Relaxed surfaces of Mg3SbN (Pm-3m)

Miller indices refer to the conventional cell with roughly a = 4.3 Å. A slab's termination, or an adsorbate's site, needn't be the most stable one. Unless it was free, the lattice is the bulk crystal's, which may come from another functional.

A (100) slab (12 Mg, 4 N and 4 Sb atoms), relaxed in r2SCAN with the first 10 atoms held:
20
Lattice="4.3439 0 0 0 4.3439 0 0 0 29.5237" pbc="T T F"
Sb 0 0 11.504
Mg 2.172 2.172 11.504
Mg 2.172 0 13.676
Mg 0 2.172 13.676
N 2.172 2.172 13.676
Sb 0 0 15.848
Mg 2.172 2.172 15.848
Mg 2.172 0 18.02
Mg 0 2.172 18.02
N 2.172 2.172 18.02
Sb 0 0 6.994
Mg 2.172 2.172 7.212
Mg 2.172 0 9.268
Mg 0 2.172 9.268
N 2.172 2.172 9.36
Mg 2.172 2.172 20.173
Sb 0 0 20.255
Mg 2.172 0 22.362
Mg 0 2.172 22.362
N 2.172 2.172 22.358

A (110) slab (30 Mg, 10 N and 10 Sb atoms), relaxed in r2SCAN:
50
Lattice="6.1432 0 0 0 8.6878 0 0 0 29.6781" pbc="T T F"
Mg 1.415 2.172 7.585
Mg 4.728 6.516 7.585
Sb 0 0 8.417
Sb 0 4.344 8.417
Mg 3.072 0 8.797
N 2.956 2.172 8.845
Mg 3.072 4.344 8.797
N 3.187 6.516 8.845
Mg 4.76 2.172 9.954
Mg 1.383 6.516 9.954
Mg 1.655 2.172 10.447
Mg 4.488 6.516 10.447
Mg 0 0 11.728
N 0.003 2.172 11.729
Mg 0 4.344 11.728
N 6.14 6.516 11.729
Sb 3.072 0 11.802
Sb 3.072 4.344 11.802
Mg 4.564 2.172 13.247
Mg 1.579 6.516 13.247
Mg 1.503 2.172 13.351
Mg 4.64 6.516 13.351
Sb 0 0 14.839
Mg 3.072 0 14.839
N 3.059 2.172 14.839
Sb 0 4.344 14.839
Mg 3.072 4.344 14.839
N 3.084 6.516 14.839
Mg 1.503 2.172 16.327
Mg 4.64 6.516 16.327
Mg 4.564 2.172 16.431
Mg 1.579 6.516 16.431
Sb 3.072 0 17.876
N 0.003 2.172 17.949
Sb 3.072 4.344 17.876
N 6.14 6.516 17.949
Mg 0 0 17.95
Mg 0 4.344 17.95
Mg 1.655 2.172 19.231
Mg 4.488 6.516 19.231
Mg 4.76 2.172 19.724
Mg 1.383 6.516 19.724
N 2.956 2.172 20.833
N 3.187 6.516 20.833
Mg 3.072 0 20.881
Mg 3.072 4.344 20.881
Sb 0 0 21.261
Sb 0 4.344 21.261
Mg 1.415 2.172 22.093
Mg 4.728 6.516 22.093

A (210) slab (36 Mg, 12 N and 12 Sb atoms), relaxed in r2SCAN:
60
Lattice="8.6878 0 0 0 9.7133 0 0 0 25.976" pbc="T T F"
Sb 0.013 5.764 7.081
Mg 2.177 0.862 7.509
Mg 8.393 8.557 7.852
Mg 6.787 3.905 8.187
Mg 1.961 4.004 8.218
Mg 4.455 8.856 8.211
N 2.347 8.762 8.275
Sb 4.375 2.347 8.395
N 6.424 8.58 8.37
Sb 0.021 1.882 8.974
Mg 1.993 6.862 9.008
Mg 6.616 6.755 9.162
Mg 6.621 0.049 9.995
Mg 4.324 4.837 10.143
N 2.198 4.932 10.1
N 6.481 4.855 10.106
Mg 0.016 4.958 10.107
Mg 2.087 9.583 10.186
Mg 2.175 2.902 10.961
Mg 6.521 2.949 11.051
Sb 4.332 7.733 11.097
Sb 0.013 7.774 11.151
N 6.497 1.022 11.896
Mg 4.353 0.939 11.997
Mg 0.004 0.99 11.983
N 2.206 0.994 11.964
Mg 2.18 5.876 12.041
Mg 6.51 5.832 12.071
Mg 6.519 8.75 12.912
Sb 0.003 3.899 12.965
Sb 4.347 3.872 13.011
Mg 2.175 8.734 13.064
Mg 2.166 1.939 13.905
Mg 6.523 1.894 13.935
Mg 0.01 6.832 13.979
Mg 4.348 6.78 13.992
N 6.55 6.776 14.012
N 2.154 6.749 14.08
Sb 4.357 9.71 14.825
Sb 8.675 0.038 14.879
Mg 2.177 4.821 14.925
Mg 6.519 4.868 15.015
Mg 8.668 2.933 15.833
Mg 6.431 7.901 15.79
Mg 4.36 2.813 15.869
N 6.542 2.839 15.876
N 2.137 2.916 15.87
Mg 2.277 7.721 15.981
Mg 2.272 1.016 16.814
Mg 6.337 0.909 16.968
Sb 4.365 5.888 17.002
Sb 0.031 5.424 17.581
N 2.08 8.904 17.606
N 6.691 8.722 17.701
Mg 6.304 3.767 17.758
Mg 2.443 3.865 17.789
Mg 0.111 8.628 17.765
Mg 4.049 8.927 18.124
Mg 6.521 6.909 18.467
Sb 4.357 2.007 18.895

A (310) slab (48 Mg, 16 N and 16 Sb atoms), relaxed in r2SCAN:
80
Lattice="8.6878 0 0 0 13.7367 0 0 0 25.3093" pbc="T T F"
Mg 2.172 11.185 7.442
Mg 2.172 4.554 7.471
Sb 4.367 9.596 7.727
Sb 8.664 9.596 7.727
N 2.172 2.592 7.932
Mg 4.485 2.714 7.94
Mg 8.547 2.714 7.94
N 6.516 2.405 8.049
Mg 6.516 7.63 8.481
Mg 2.172 7.871 8.555
Mg 2.172 0.682 8.728
Mg 6.516 0.595 8.879
Sb 4.345 5.559 8.897
Sb 8.687 5.559 8.897
N 2.172 12.382 9.149
Mg 4.406 12.17 9.287
Mg 8.626 12.17 9.287
N 6.516 12.389 9.441
Mg 6.516 10.288 9.576
Mg 6.516 3.591 9.762
Mg 2.172 3.304 10.004
Mg 2.172 10.295 10.086
Mg 4.346 8.332 10.529
N 6.516 8.287 10.516
Mg 8.686 8.332 10.529
Sb 0.05 1.316 10.675
Sb 4.294 1.316 10.675
N 2.172 8.248 10.665
Mg 2.172 6.168 11.063
Mg 6.516 6.27 11.24
Mg 2.172 13.053 11.392
Mg 6.516 12.884 11.46
Mg 4.351 4.165 11.847
N 6.516 4.171 11.809
Mg 8.681 4.165 11.847
N 2.172 4.15 11.902
Sb 0.044 10.994 12.066
Sb 4.3 10.994 12.066
Mg 6.516 2.055 12.538
Mg 6.516 9.051 12.56
Mg 2.172 8.806 12.749
Mg 2.172 2.066 12.771
Sb 4.388 6.863 13.243
Sb 8.644 6.863 13.243
N 6.516 13.707 13.408
Mg 0.007 13.693 13.462
N 2.172 13.686 13.5
Mg 4.337 13.693 13.462
Mg 2.172 4.973 13.849
Mg 6.516 4.805 13.917
Mg 2.172 11.587 14.069
Mg 6.516 11.69 14.246
Sb 4.394 2.805 14.634
Sb 8.638 2.805 14.634
N 6.516 9.609 14.645
Mg 0.002 9.526 14.78
Mg 4.342 9.526 14.78
N 2.172 9.57 14.794
Mg 6.516 7.562 15.223
Mg 6.516 0.817 15.305
Mg 2.172 0.53 15.547
Mg 2.172 7.569 15.733
N 2.172 5.468 15.868
Mg 0.062 5.687 16.022
Mg 4.282 5.687 16.022
N 6.516 5.475 16.16
Mg 2.172 3.526 16.431
Sb 0.001 12.299 16.412
Sb 4.343 12.299 16.412
Mg 6.516 3.439 16.582
Mg 6.516 9.987 16.754
Mg 2.172 10.228 16.829
N 2.172 1.716 17.261
Mg 0.141 1.407 17.369
Mg 4.203 1.407 17.369
N 6.516 1.529 17.377
Sb 0.023 8.262 17.582
Sb 4.32 8.262 17.582
Mg 6.516 13.304 17.839
Mg 6.516 6.673 17.867

A (100) slab (48 Mg, 16 N and 16 Sb atoms), relaxed in r2SCAN:
80
Lattice="6.1432 0 0 0 12.2865 0 0 0 31.6957" pbc="T T F"
Sb 3.072 3.167 7.025
Sb 0 12.191 7.025
Mg 3.072 0.297 7.191
Mg 0 2.775 7.191
Mg 1.659 4.571 9.218
Mg 4.484 4.571 9.218
Mg 1.413 10.787 9.218
Mg 4.73 10.787 9.218
Mg 1.536 1.536 9.306
Mg 4.607 1.536 9.306
N 0 3.161 9.287
N 3.072 12.197 9.287
N 3.072 6.224 9.442
N 0 9.134 9.442
Mg 1.536 7.679 9.522
Mg 4.607 7.679 9.522
Sb 0 0.026 11.509
Sb 3.072 3.046 11.509
Mg 0 3.129 11.47
Sb 0 6.107 11.483
Sb 3.072 9.251 11.483
Mg 3.072 12.229 11.47
Mg 3.072 6.086 11.559
Mg 0 9.272 11.559
Mg 1.536 1.536 13.644
Mg 4.607 1.536 13.644
N 3.072 0.003 13.675
N 0 3.069 13.675
Mg 1.538 4.586 13.697
Mg 4.605 4.586 13.697
N 3.072 6.131 13.689
Mg 1.536 7.679 13.664
Mg 4.607 7.679 13.664
N 0 9.227 13.689
Mg 1.534 10.772 13.697
Mg 4.609 10.772 13.697
Mg 3.072 0.018 15.842
Mg 0 3.054 15.842
Sb 0 6.147 15.83
Sb 3.072 9.211 15.83
Sb 0 0.004 15.866
Sb 3.072 3.068 15.866
Mg 3.072 6.161 15.853
Mg 0 9.197 15.853
Mg 1.536 1.536 18.032
Mg 4.607 1.536 18.032
N 0 3.083 18.007
Mg 1.534 4.629 17.999
Mg 4.609 4.629 17.999
N 3.072 6.146 18.02
N 0 9.212 18.02
Mg 1.538 10.729 17.999
Mg 4.605 10.729 17.999
N 3.072 12.275 18.007
Mg 1.536 7.679 18.052
Mg 4.607 7.679 18.052
Mg 0 3.128 20.137
Mg 3.072 12.23 20.137
Sb 3.072 3.108 20.213
Mg 3.072 6.086 20.226
Sb 0 6.169 20.186
Sb 3.072 9.189 20.186
Mg 0 9.272 20.226
Sb 0 12.25 20.213
Mg 1.536 1.536 22.174
Mg 4.607 1.536 22.174
N 3.072 0.081 22.254
N 0 2.991 22.254
N 3.072 6.054 22.408
Mg 1.536 7.679 22.39
Mg 4.607 7.679 22.39
N 0 9.304 22.408
Mg 1.413 4.644 22.478
Mg 4.73 4.644 22.478
Mg 1.659 10.715 22.478
Mg 4.484 10.715 22.478
Mg 3.072 6.44 24.504
Mg 0 8.918 24.504
Sb 0 6.048 24.67
Sb 3.072 9.31 24.67
